Relaxed structures from a DFT study of Ta(NMe2)5 adsorbed on bare CoSi2(111), ending in a Si-Co-Si trilayer

They can include metastable forms and reference structures, such as a clean host or a free molecule. Learned potentials proposed many of the starting structures, and made any amorphous part.

A slab (C10Co27H30N5Si54Ta), relaxed in r2SCAN+rVV10 with the first 27 atoms held:
127
Lattice="11.2586 0 0 -5.6293 9.7502 0 0 0 32" pbc="T T F"
Si 0 0 5
Si 3.753 0 5
Si 7.506 0 5
Si -1.876 3.25 5
Si 1.876 3.25 5
Si 5.629 3.25 5
Si -3.753 6.5 5
Si 0 6.5 5
Si 3.753 6.5 5
Co 0 2.167 5.766
Co 3.753 2.167 5.766
Co 7.506 2.167 5.766
Co -1.876 5.417 5.766
Co 1.876 5.417 5.766
Co 5.629 5.417 5.766
Co -3.753 8.667 5.766
Co 0 8.667 5.766
Co 3.753 8.667 5.766
Si 1.876 1.083 6.532
Si 5.629 1.083 6.532
Si 9.382 1.083 6.532
Si 0 4.333 6.532
Si 3.753 4.333 6.532
Si 7.506 4.333 6.532
Si -1.876 7.583 6.532
Si 1.876 7.583 6.532
Si 5.629 7.583 6.532
Si 0.004 2.165 8.035
Si 3.753 2.166 8.042
Si 7.516 2.168 8.042
Si -1.868 5.406 8.043
Si 1.879 5.407 8.042
Si 5.633 5.409 8.04
Si -3.751 8.667 8.044
Si 0.004 8.665 8.05
Si 3.757 8.666 8.043
Co 1.877 1.085 8.839
Co 9.389 1.084 8.834
Co 0.007 4.325 8.841
Co 3.757 4.325 8.845
Co 7.512 4.33 8.843
Co 1.876 7.579 8.847
Co 5.633 7.579 8.835
Co 5.637 1.083 8.851
Co -1.869 7.579 8.85
Si -1.867 3.246 9.634
Si 1.879 3.246 9.643
Si 5.636 3.252 9.635
Si -3.75 6.495 9.626
Si 0.004 6.492 9.623
Si 3.759 6.493 9.612
Si -5.626 9.749 9.62
Si -1.873 9.748 9.588
Si 1.883 9.747 9.606
Si 1.891 1.081 11.128
Si 9.385 1.081 11.12
Si 0.012 4.32 11.13
Si 3.764 4.323 11.135
Si 7.515 4.327 11.13
Si 5.638 7.57 11.121
Si 5.645 1.081 11.169
Si -1.855 7.574 11.164
Si 1.875 7.568 11.152
Co 0.005 0.003 11.912
Co -1.86 3.239 11.931
Co 1.876 3.24 11.947
Co 5.641 3.251 11.932
Co -3.748 6.495 11.92
Co 0.005 6.498 11.924
Co 3.765 6.492 11.9
Co -1.839 9.731 11.87
Co 1.862 9.729 11.901
Si 3.75 2.164 12.548
Si 7.527 2.166 12.548
Si -1.88 5.409 12.535
Si 1.887 5.42 12.545
Si -3.765 8.668 12.506
Si 3.753 8.668 12.491
Si 0.003 2.15 12.582
Si 5.638 5.418 12.579
Si 0.052 8.607 12.819
H 5.362 1.091 14.467
H -0.571 4.195 14.629
H -1.913 7.638 14.648
N -0.088 8.728 14.732
H -2.116 9.395 14.759
H 6.944 0.556 15.032
H 3.914 5.629 15.01
H 4.086 8.057 14.984
C 5.874 0.373 15.117
C -1.514 8.546 15.097
H 1.023 4.641 15.202
H -2.548 5.484 15.39
C -0.015 4.515 15.517
H 2.771 9.034 15.605
C 3.393 8.166 15.827
N -0.571 5.757 16.038
C 3.442 5.772 15.989
N 2.598 6.956 15.973
H 5.544 0.553 16.139
H 2.863 4.884 16.236
H -1.618 8.495 16.19
H -0.064 3.713 16.265
C -1.987 5.62 16.324
Ta 0.744 7.106 16.55
H 4.235 5.89 16.739
H 3.989 8.362 16.731
H -2.385 6.499 16.83
H -2.175 4.738 16.951
H 7.69 0.126 17.447
N 0.39 8.638 17.767
N 1.172 5.943 18.149
H 6.323 0.924 18.222
H -0.45 4.609 18.194
C 1.253 9.73 18.161
H 2.888 7.106 18.543
H -1.268 7.539 18.469
C -0.684 8.431 18.716
H -1.377 9.284 18.726
C 0.41 4.897 18.791
H 1.026 4.001 18.96
C 2.265 6.344 19.015
H 1.698 9.543 19.149
H 2.909 5.487 19.26
H -0.297 8.29 19.736
H 0.042 5.218 19.779
H 1.896 6.753 19.968

A slab (C10Co27H30N5Si54Ta), relaxed in r2SCAN+rVV10 with the first 27 atoms held:
127
Lattice="11.2586 0 0 -5.6293 9.7502 0 0 0 32" pbc="T T F"
Si 0 0 5
Si 3.753 0 5
Si 7.506 0 5
Si -1.876 3.25 5
Si 1.876 3.25 5
Si 5.629 3.25 5
Si -3.753 6.5 5
Si 0 6.5 5
Si 3.753 6.5 5
Co 0 2.167 5.766
Co 3.753 2.167 5.766
Co 7.506 2.167 5.766
Co -1.876 5.417 5.766
Co 1.876 5.417 5.766
Co 5.629 5.417 5.766
Co -3.753 8.667 5.766
Co 0 8.667 5.766
Co 3.753 8.667 5.766
Si 1.876 1.083 6.532
Si 5.629 1.083 6.532
Si 9.382 1.083 6.532
Si 0 4.333 6.532
Si 3.753 4.333 6.532
Si 7.506 4.333 6.532
Si -1.876 7.583 6.532
Si 1.876 7.583 6.532
Si 5.629 7.583 6.532
Si 0.011 2.167 8.044
Si 3.754 2.168 8.042
Si 7.507 2.164 8.05
Si -1.871 5.414 8.042
Si 1.885 5.411 8.037
Si 5.627 5.412 8.04
Si -3.751 8.664 8.04
Si 0.006 8.661 8.043
Si 3.755 8.657 8.043
Co 1.882 1.081 8.841
Co 5.633 1.083 8.85
Co 9.387 1.08 8.85
Co 0.009 4.332 8.835
Co 3.757 4.33 8.844
Co 7.506 4.327 8.846
Co -1.873 7.581 8.837
Co 1.882 7.572 8.839
Co 5.631 7.578 8.841
Si -1.871 3.249 9.596
Si 1.883 3.249 9.633
Si 5.633 3.245 9.633
Si -3.75 6.499 9.617
Si 0.005 6.495 9.624
Si 3.756 6.491 9.638
Si -5.62 9.743 9.624
Si -1.873 9.747 9.627
Si 1.879 9.744 9.592
Si 1.887 1.075 11.129
Si 0.008 4.322 11.124
Si 3.764 4.324 11.136
Si 7.503 4.321 11.149
Si -1.872 7.581 11.121
Si 1.889 7.574 11.128
Si 5.635 7.574 11.13
Si 5.64 1.087 11.163
Si 9.392 1.074 11.165
Co 7.512 0.016 11.876
Co 5.649 3.234 11.94
Co 9.367 3.232 11.889
Co 1.881 3.254 11.93
Co -3.749 6.499 11.907
Co 0.012 6.486 11.919
Co 3.756 6.484 11.937
Co -5.619 9.738 11.916
Co -1.87 9.743 11.921
Si 0.015 2.158 12.529
Si -1.879 5.418 12.5
Si 0.001 8.645 12.518
Si 3.756 8.649 12.54
Si 3.748 2.157 12.552
Si 1.874 5.416 12.584
Si 5.646 5.408 12.556
Si -3.745 8.669 12.569
Si 7.511 2.203 12.801
H -1.341 3.74 14.625
H 6.7 0.078 14.732
H 8.81 0.356 14.734
H 5.491 1.377 14.695
N 7.519 2.037 14.745
H 3.484 3.897 14.684
H 9.654 1.894 14.877
C 6.445 1.07 15.115
H 4.516 5.27 15.077
H 6.892 7.349 15.148
C 8.769 1.353 15.184
H -2.944 6.33 15.307
C 4.011 4.407 15.499
H -0.678 5.114 15.488
C -1.113 4.113 15.621
H 3.677 1.831 15.843
C -3.787 6.744 15.857
H -0.331 3.478 16.065
H 6.371 0.998 16.205
N 4.944 3.497 16.15
H 3.244 4.752 16.209
H 8.769 1.236 16.27
Ta 6.968 3.743 16.293
N 6.633 5.698 16.424
N -2.294 4.174 16.458
H 4.972 7 16.561
H -3.418 7.415 16.644
C 4.151 2.387 16.664
C 5.568 6.326 17.19
H 4.748 1.696 17.254
H 3.336 2.767 17.296
H -1.556 5.918 17.401
H 4.903 5.59 17.633
C -1.922 4.917 17.661
H 6.005 6.931 17.997
H 8.873 2.209 18.072
N 6.909 2.979 18.121
H -1.106 4.404 18.188
H -2.76 5.028 18.348
C 8.015 2.255 18.736
H 5.022 3.722 18.687
H 7.707 1.231 18.988
C 5.885 3.227 19.122
H 5.552 2.288 19.583
H 8.327 2.743 19.669
H 6.283 3.862 19.925

A slab (C10Co27H30N5Si54Ta), relaxed in r2SCAN+rVV10 with the first 27 atoms held:
127
Lattice="11.2586 0 0 -5.6293 9.7502 0 0 0 32" pbc="T T F"
Si 0 0 5
Si 3.753 0 5
Si 7.506 0 5
Si -1.876 3.25 5
Si 1.876 3.25 5
Si 5.629 3.25 5
Si -3.753 6.5 5
Si 0 6.5 5
Si 3.753 6.5 5
Co 0 2.167 5.766
Co 3.753 2.167 5.766
Co 7.506 2.167 5.766
Co -1.876 5.417 5.766
Co 1.876 5.417 5.766
Co 5.629 5.417 5.766
Co -3.753 8.667 5.766
Co 0 8.667 5.766
Co 3.753 8.667 5.766
Si 1.876 1.083 6.532
Si 5.629 1.083 6.532
Si 9.382 1.083 6.532
Si 0 4.333 6.532
Si 3.753 4.333 6.532
Si 7.506 4.333 6.532
Si -1.876 7.583 6.532
Si 1.876 7.583 6.532
Si 5.629 7.583 6.532
Si 0.006 2.163 8.042
Si 3.757 2.164 8.04
Si 7.512 2.163 8.042
Si -1.87 5.413 8.043
Si 1.884 5.415 8.041
Si 5.631 5.413 8.041
Si -3.75 8.664 8.043
Si 0.006 8.662 8.042
Si 3.759 8.661 8.04
Co 1.881 1.081 8.845
Co 5.635 1.079 8.841
Co 9.389 1.077 8.841
Co 0.009 4.331 8.845
Co 3.756 4.33 8.845
Co 7.509 4.331 8.841
Co -1.873 7.58 8.844
Co 1.883 7.58 8.843
Co 5.634 7.579 8.846
Si -1.871 3.246 9.618
Si 1.883 3.247 9.642
Si 5.633 3.247 9.629
Si -3.749 6.497 9.636
Si 0.006 6.498 9.633
Si 3.757 6.496 9.639
Si -5.623 9.745 9.638
Si -1.872 9.747 9.624
Si 1.883 9.746 9.632
Si 1.887 1.08 11.139
Si 5.64 1.076 11.132
Si 9.399 1.073 11.135
Si 0.016 4.328 11.143
Si 3.761 4.326 11.139
Si 7.517 4.329 11.136
Si -1.865 7.574 11.14
Si 1.889 7.575 11.137
Si 5.637 7.574 11.141
Co -1.865 3.244 11.907
Co 1.886 3.244 11.941
Co 5.64 3.243 11.924
Co -3.744 6.492 11.935
Co 0.01 6.494 11.928
Co 3.76 6.494 11.936
Co -5.62 9.742 11.937
Co -1.866 9.745 11.916
Co 1.891 9.744 11.928
Si 0.006 2.159 12.586
Si 3.763 2.162 12.589
Si 7.515 2.16 12.553
Si -1.873 5.413 12.586
Si 1.884 5.414 12.597
Si 5.632 5.41 12.58
Si -3.748 8.663 12.567
Si 0.014 8.665 12.568
Si 3.759 8.662 12.596
H -0.024 4.534 14.88
H 5.553 7.174 14.975
H -1.412 7.611 15.019
H 6.823 4.157 15.135
H -2.474 9.021 15.132
H 7.901 2.756 15.156
H -1.4 3.627 15.518
H -4.356 8.127 15.603
C -1.756 8.397 15.693
C 7.223 3.372 15.778
C -0.551 4.243 15.801
H 0.637 6.568 15.762
C 6.069 7.494 15.893
H -0.904 9.056 15.925
H 4.861 5.191 15.997
H 6.397 2.707 16.073
H 0.154 3.629 16.382
H 5.348 8.102 16.461
N -0.962 5.417 16.552
C 0.213 6.259 16.73
N 6.511 6.349 16.669
N 7.906 3.927 16.915
C 5.346 5.516 16.931
N -2.344 7.838 16.881
H 9.13 2.218 17.195
Ta -2.836 5.884 17.231
H 1 5.697 17.253
H -0.021 7.151 17.308
H -3.569 9.528 17.253
H 5.611 4.631 17.507
H 4.595 6.089 17.493
C 8.441 2.869 17.752
C -2.823 8.893 17.754
H 7.63 2.229 18.13
H -1.993 9.551 18.054
H 8.981 3.282 18.605
H -3.279 8.48 18.654
N -2.772 5.885 19.198
H -0.68 6.033 19.307
H 6.406 5.744 19.446
C 7.315 5.794 20.045
C -1.547 5.986 19.965
H -1.426 5.118 20.628
H -1.552 6.886 20.596
H 7.359 4.9 20.682
H 7.24 6.668 20.706

A slab (C10Co27H30N5Si54Ta), relaxed in r2SCAN+rVV10 with the first 27 atoms held:
127
Lattice="11.2586 0 0 -5.6293 9.7502 0 0 0 32" pbc="T T F"
Si 0 0 5
Si 3.753 0 5
Si 7.506 0 5
Si -1.876 3.25 5
Si 1.876 3.25 5
Si 5.629 3.25 5
Si -3.753 6.5 5
Si 0 6.5 5
Si 3.753 6.5 5
Co 0 2.167 5.766
Co 3.753 2.167 5.766
Co 7.506 2.167 5.766
Co -1.876 5.417 5.766
Co 1.876 5.417 5.766
Co 5.629 5.417 5.766
Co -3.753 8.667 5.766
Co 0 8.667 5.766
Co 3.753 8.667 5.766
Si 1.876 1.083 6.532
Si 5.629 1.083 6.532
Si 9.382 1.083 6.532
Si 0 4.333 6.532
Si 3.753 4.333 6.532
Si 7.506 4.333 6.532
Si -1.876 7.583 6.532
Si 1.876 7.583 6.532
Si 5.629 7.583 6.532
Si 0.002 2.164 8.04
Si 3.756 2.163 8.043
Si 7.514 2.166 8.042
Si -1.87 5.411 8.04
Si 1.879 5.414 8.041
Si 5.636 5.414 8.041
Si -3.748 8.662 8.042
Si 0.004 8.661 8.043
Si 3.76 8.665 8.043
Co 1.877 1.079 8.842
Co 5.635 1.081 8.841
Co 9.387 1.081 8.847
Co 0.004 4.329 8.843
Co 3.756 4.331 8.841
Co 7.514 4.332 8.844
Co -1.872 7.575 8.844
Co 1.882 7.581 8.845
Co 5.636 7.58 8.847
Si -1.871 3.247 9.641
Si 1.88 3.246 9.633
Si 5.635 3.248 9.622
Si -3.748 6.496 9.643
Si 0.005 6.495 9.635
Si 3.758 6.498 9.628
Si -5.627 9.746 9.641
Si -1.873 9.746 9.616
Si 1.883 9.747 9.636
Si 1.879 1.073 11.136
Si 5.641 1.075 11.137
Si 9.393 1.08 11.141
Si 0.008 4.325 11.137
Si 3.762 4.328 11.133
Si 7.52 4.331 11.139
Si -1.867 7.569 11.142
Si 1.884 7.577 11.141
Si 5.642 7.576 11.142
Co -1.865 3.246 11.94
Co 1.884 3.239 11.93
Co 5.638 3.245 11.913
Co -3.743 6.494 11.944
Co 0.008 6.492 11.931
Co 3.76 6.493 11.921
Co -5.623 9.745 11.941
Co -1.87 9.741 11.904
Co 1.883 9.745 11.935
Si 0.006 2.162 12.6
Si 3.758 2.16 12.552
Si 7.513 2.167 12.574
Si -1.869 5.411 12.603
Si 1.88 5.403 12.57
Si 5.634 5.408 12.587
Si -3.749 8.664 12.587
Si 0.006 8.664 12.581
Si 3.759 8.665 12.573
H 4.337 1.639 14.997
H -1.665 7.527 15.01
H 9.061 1.389 15.111
H 1.402 7.144 15.125
H 3.164 7.3 15.105
H 6.088 1.821 15.157
H -1.756 9.221 15.509
H 3.555 9.459 15.65
C 5.151 1.901 15.709
C 2.298 7.041 15.739
C -1.714 8.2 15.88
C 9.109 0.736 15.997
H 4.985 2.957 15.973
H 2.422 5.978 16.002
H -0.407 5.959 16.188
H 7.797 2.973 16.309
H -2.658 7.973 16.399
H 10.036 0.997 16.53
N 7.947 0.922 16.846
N -0.573 7.999 16.755
N 5.147 1.045 16.856
N 2.222 7.874 16.91
H 3.031 0.998 16.991
C -0.496 6.584 17.089
C 7.855 2.331 17.2
H 4.326 7.939 17.166
Ta 0.864 9.326 17.34
C 3.919 1.19 17.612
H -1.415 6.268 17.605
H 0.355 6.377 17.738
C 3.408 7.718 17.73
H 6.981 2.526 17.822
H 8.754 2.639 17.754
H 3.824 2.215 18
H 3.492 6.683 18.091
H 3.892 0.5 18.456
H 3.379 8.382 18.596
N 0.813 9.323 19.316
H -0.768 7.946 19.465
H 8.019 0.943 19.557
C -0.1 8.519 20.107
C 7.324 0.359 20.16
H 0.45 7.818 20.75
H 6.749 1.049 20.793
H -0.713 9.155 20.761
H 2.278 9.46 20.827

A slab (C10Co27H30N5Si54Ta), relaxed in r2SCAN+rVV10 with the first 27 atoms held:
127
Lattice="11.2586 0 0 -5.6293 9.7502 0 0 0 32" pbc="T T F"
Si 0 0 5
Si 3.753 0 5
Si 7.506 0 5
Si -1.876 3.25 5
Si 1.876 3.25 5
Si 5.629 3.25 5
Si -3.753 6.5 5
Si 0 6.5 5
Si 3.753 6.5 5
Co 0 2.167 5.766
Co 3.753 2.167 5.766
Co 7.506 2.167 5.766
Co -1.876 5.417 5.766
Co 1.876 5.417 5.766
Co 5.629 5.417 5.766
Co -3.753 8.667 5.766
Co 0 8.667 5.766
Co 3.753 8.667 5.766
Si 1.876 1.083 6.532
Si 5.629 1.083 6.532
Si 9.382 1.083 6.532
Si 0 4.333 6.532
Si 3.753 4.333 6.532
Si 7.506 4.333 6.532
Si -1.876 7.583 6.532
Si 1.876 7.583 6.532
Si 5.629 7.583 6.532
Si -0.007 2.205 8.023
Si 3.712 2.185 8.019
Si 7.538 2.189 8.015
Si 5.633 5.375 8.033
Si -3.746 8.611 8.044
Si 0.003 8.635 8.045
Si -1.873 5.428 8.053
Si 1.851 5.438 8.07
Si 3.759 8.618 8.052
Co 1.833 1.065 8.776
Co 5.625 1.104 8.763
Co 9.417 1.07 8.79
Co 3.728 4.323 8.842
Co 7.518 4.319 8.833
Co 5.646 7.526 8.833
Co -0.009 4.355 8.878
Co -1.826 7.589 9.042
Co 1.844 7.595 9.091
Si 3.737 0.073 9.394
Si 7.512 0.079 9.403
Si 1.852 3.21 9.596
Si 5.628 3.23 9.572
Si 9.394 3.214 9.61
Si 3.773 6.452 9.581
Si 5.628 9.698 9.569
Si 7.518 6.442 9.655
Si 0.009 6.413 9.822
Si 1.852 0.936 11.039
Si 5.631 0.927 11.053
Si 9.388 0.945 11.06
Si 3.745 4.174 11.139
Si 7.495 4.178 11.106
Si 5.635 7.4 11.11
Si -0.016 4.209 11.187
Si -1.808 7.267 11.364
Si 1.757 7.265 11.469
Co -1.869 9.488 11.599
Co 1.855 9.488 11.598
Co 5.615 3.047 11.859
Co 1.87 3.076 11.88
Co 9.365 3.064 11.893
Co 3.747 6.318 11.853
Co 5.63 9.599 11.875
Co 7.492 6.314 11.954
Si 3.732 1.919 12.327
Si 7.494 1.935 12.398
Co -0.018 6.234 12.42
Si -3.774 8.531 12.407
Si 3.769 8.534 12.364
Si 0.008 2 12.499
Si 5.64 5.211 12.518
Si -1.96 5.157 12.703
Si -0.036 8.607 12.754
Si 1.923 5.134 12.854
N 0.032 9.234 14.42
H -2.224 7.573 14.475
H 2.138 9.138 14.527
H 3.629 0.032 14.617
H 4.106 4.048 14.578
H 4.009 6.372 14.631
N 2.288 5.133 14.694
H 2.468 7.239 14.744
H 4.78 1.369 14.799
H 2.67 3.054 14.846
H 9.849 1.877 14.851
H 8.888 3.347 14.919
H -3.72 6.763 14.944
C 4.611 0.298 15.007
H 7.079 0.91 15.062
C 3.141 4 15.098
Ta -0.118 5.422 15.065
C 3.014 6.365 15.085
C 1.294 9.568 15.061
C -2.721 7.056 15.293
C 9.648 2.779 15.445
N -0.383 3.548 15.625
N -1.959 5.899 15.707
H 0.835 1.845 15.812
H 4.605 0.182 16.099
H -2.842 7.762 16.127
H 1.31 9.22 16.1
H 3.35 4.043 16.173
H 3.119 6.422 16.166
H 9.269 2.463 16.426
C 0.54 2.728 16.396
H 7.718 4.792 16.548
H -0.739 8.016 16.614
H 1.434 3.268 16.678
N 0.577 6.383 16.706
C -2.611 5.29 16.856
H 0.047 2.376 17.311
H -1.964 4.562 17.341
H 2.067 4.998 17.286
C -0.164 7.454 17.342
H -2.885 6.057 17.59
C 1.461 5.799 17.696
H 0.525 8.15 17.838
H 2.141 6.553 18.118
H -0.846 7.074 18.117
H 0.881 5.384 18.536

A slab (C10Co27H30N5Si54Ta), relaxed in rev-vdW-DF2 with the first 27 atoms held:
127
Lattice="11.3464 0 0 -5.6732 9.8263 0 0 0 32.2496" pbc="T T F"
Si 0 0 5.039
Si 3.782 0 5.039
Si 7.564 0 5.039
Si -1.891 3.275 5.039
Si 1.891 3.275 5.039
Si 5.673 3.275 5.039
Si -3.782 6.551 5.039
Si 0 6.551 5.039
Si 3.782 6.551 5.039
Co 0 2.184 5.811
Co 3.782 2.184 5.811
Co 7.565 2.184 5.811
Co -1.891 5.459 5.811
Co 1.891 5.459 5.811
Co 5.673 5.459 5.811
Co -3.782 8.735 5.811
Co 0 8.735 5.811
Co 3.782 8.735 5.811
Si 1.891 1.091 6.583
Si 5.673 1.091 6.583
Si 9.455 1.091 6.583
Si 0 4.367 6.583
Si 3.782 4.367 6.583
Si 7.564 4.367 6.583
Si -1.891 7.642 6.583
Si 1.891 7.642 6.583
Si 5.673 7.642 6.583
Si 0.01 2.184 8.104
Si 3.781 2.186 8.103
Si 7.567 2.181 8.112
Si -1.886 5.455 8.104
Si 1.898 5.453 8.1
Si 5.67 5.455 8.102
Si -3.781 8.732 8.103
Si 0.007 8.729 8.105
Si 3.783 8.726 8.104
Co 1.895 1.09 8.914
Co 5.676 1.093 8.918
Co 9.461 1.089 8.916
Co 0.007 4.364 8.91
Co 3.786 4.364 8.918
Co 7.564 4.361 8.915
Co -1.886 7.639 8.908
Co 1.896 7.632 8.914
Co 5.671 7.637 8.912
Si -1.888 3.273 9.697
Si 1.896 3.276 9.723
Si 5.677 3.271 9.722
Si 0.006 6.544 9.715
Si 3.783 6.542 9.728
Si -3.78 6.551 9.7
Si -5.665 9.82 9.713
Si -1.889 9.822 9.712
Si 1.894 9.823 9.685
Si 1.898 1.083 11.223
Si 5.68 1.092 11.246
Si 9.469 1.081 11.245
Si -0.003 4.349 11.223
Si 3.798 4.354 11.234
Si 7.562 4.36 11.233
Si -1.886 7.639 11.214
Si 1.903 7.641 11.227
Si 5.677 7.636 11.223
Co 7.571 0.034 11.99
Co 9.425 3.248 12.015
Co 1.894 3.278 12.034
Co 0.011 6.534 12.025
Co 3.784 6.533 12.044
Co -3.779 6.555 12.004
Co -5.663 9.814 12.022
Co -1.887 9.816 12.022
Co 5.704 3.252 12.051
Si -1.898 5.457 12.644
Si 0.009 2.176 12.678
Si 3.779 2.171 12.683
Si 5.693 5.449 12.687
Si 1.886 5.458 12.718
Si -3.776 8.737 12.711
Si 0.002 8.714 12.656
Si 3.781 8.719 12.681
Si 7.562 2.225 12.967
H -1.406 3.761 14.814
H 3.516 3.876 14.79
H 6.734 0.063 14.867
H 8.851 0.34 14.882
H 5.521 1.375 14.853
N 7.559 2.03 14.94
H 9.704 1.888 15.024
H 4.552 5.266 15.172
C 6.479 1.054 15.278
C 8.818 1.34 15.349
H 6.979 7.361 15.257
H -2.96 6.307 15.451
C 4.034 4.407 15.61
H -0.731 5.133 15.697
C -1.17 4.122 15.821
H 3.685 1.832 15.998
C -3.808 6.747 15.988
H -0.376 3.479 16.255
N 4.958 3.509 16.298
H 3.248 4.771 16.302
H 6.39 0.949 16.373
H 8.847 1.208 16.442
Ta 6.991 3.75 16.473
N 6.668 5.723 16.558
H 5.007 7.052 16.617
N -2.347 4.173 16.671
C 4.156 2.403 16.822
H -3.433 7.428 16.778
C 5.586 6.383 17.282
H 4.753 1.712 17.427
H 3.33 2.794 17.447
H -1.592 5.907 17.642
H 4.898 5.66 17.732
C -1.974 4.899 17.888
H 6.011 7.011 18.09
H 8.821 2.136 18.267
N 6.888 3.004 18.316
H -1.16 4.367 18.42
H -2.822 5.013 18.576
C 7.958 2.224 18.935
H 5.022 3.837 18.859
H 7.599 1.208 19.187
C 5.862 3.3 19.308
H 5.478 2.37 19.769
H 8.296 2.698 19.876
H 6.282 3.921 20.123

A slab (C10Co27H30N5Si54Ta), relaxed in vdW-DF2 with the first 27 atoms held:
127
Lattice="11.6053 0 0 -5.8027 10.0505 0 0 0 32.9856" pbc="T T F"
Si 0 0 5.154
Si 3.869 0 5.154
Si 7.737 0 5.154
Si -1.934 3.35 5.154
Si 1.934 3.35 5.154
Si 5.802 3.35 5.154
Si -3.869 6.7 5.154
Si 0 6.7 5.154
Si 3.869 6.7 5.154
Co 0 2.234 5.944
Co 3.869 2.234 5.944
Co 7.737 2.234 5.944
Co -1.934 5.584 5.944
Co 1.934 5.584 5.944
Co 5.802 5.584 5.944
Co -3.869 8.934 5.944
Co 0 8.934 5.944
Co 3.869 8.934 5.944
Si 1.934 1.116 6.733
Si 5.802 1.116 6.733
Si 9.671 1.116 6.733
Si 0 4.466 6.733
Si 3.869 4.466 6.733
Si 7.737 4.466 6.733
Si -1.934 7.817 6.733
Si 1.934 7.817 6.733
Si 5.802 7.817 6.733
Si 0.005 2.231 8.275
Si 3.874 2.232 8.276
Si 7.744 2.227 8.271
Si -1.933 5.574 8.278
Si 1.937 5.582 8.299
Si 5.809 5.574 8.279
Si -3.865 8.932 8.287
Si 0.01 8.94 8.278
Si 3.868 8.938 8.276
Co 1.939 1.124 9.122
Co 5.812 1.124 9.118
Co 9.675 1.121 9.116
Co 7.742 4.449 9.12
Co -0.01 4.454 9.146
Co 3.884 4.457 9.149
Co -1.917 7.811 9.111
Co 1.939 7.834 9.148
Co 5.793 7.81 9.115
Si -3.864 6.7 9.92
Si -5.796 10.045 9.947
Si -1.93 10.047 9.941
Si 7.743 0.02 9.991
Si 5.817 3.341 10.009
Si 9.664 3.338 10.008
Si 1.937 3.355 9.973
Si 0.013 6.692 9.96
Si 3.864 6.694 9.97
Si 1.941 1.102 11.497
Si 5.784 1.102 11.478
Si 9.712 1.095 11.473
Si -0.042 4.425 11.533
Si 3.922 4.432 11.536
Si 7.743 4.485 11.477
Si -1.923 7.816 11.484
Si 5.811 7.818 11.49
Si 1.947 7.874 11.534
Co 1.938 3.353 12.329
Co -3.858 6.711 12.257
Co 0.018 6.685 12.311
Co 3.867 6.688 12.324
Co -5.791 10.038 12.296
Co -1.93 10.038 12.288
Co 7.748 0.155 12.392
Co 5.917 3.277 12.427
Co 9.558 3.266 12.427
Si -0.002 2.23 13.033
Si 3.879 2.23 13.028
Si -1.939 5.563 12.995
Si 1.935 5.581 13.047
Si 5.825 5.564 13.004
Si -3.864 8.938 13.035
Si 0.025 8.927 13.012
Si 3.849 8.931 13.036
Si 7.726 2.306 13.613
H 6.663 0.155 15.43
H -1.446 3.606 15.364
H 5.572 1.547 15.529
H 3.811 3.881 15.458
H 8.851 0.259 15.562
N 7.66 2.039 15.677
H 4.872 5.277 15.659
H -4.124 7.466 15.711
H 9.796 1.723 15.813
C 6.485 1.113 15.924
H -2.792 6.341 15.945
C 8.874 1.222 16.078
H -0.64 4.983 16.093
C 4.323 4.509 16.196
C -1.115 4.015 16.311
C -3.6 6.857 16.455
H -0.338 3.36 16.733
H 3.548 4.987 16.813
H 5.419 7.261 16.949
H 6.371 0.922 16.996
H 3.865 2.044 16.988
N 5.228 3.689 17.036
N 7.062 5.9 17.084
H 8.862 1.03 17.156
Ta 7.3 3.881 17.18
N -2.238 4.189 17.249
H -3.18 7.536 17.211
C 4.39 2.675 17.717
C 5.963 6.676 17.703
H -1.298 5.915 18.09
H 5.257 6.029 18.217
H 3.621 3.171 18.326
H 4.985 2.033 18.363
C -1.723 4.956 18.414
H 6.381 7.384 18.432
H -0.92 4.394 18.912
H 9.027 2.131 19.017
N 7.222 3.255 19.1
H -2.507 5.159 19.142
C 8.261 2.414 19.735
H 5.483 4.331 19.672
H 7.808 1.501 20.143
C 6.274 3.74 20.123
H 8.744 2.947 20.565
H 5.818 2.898 20.661
H 6.796 4.363 20.863
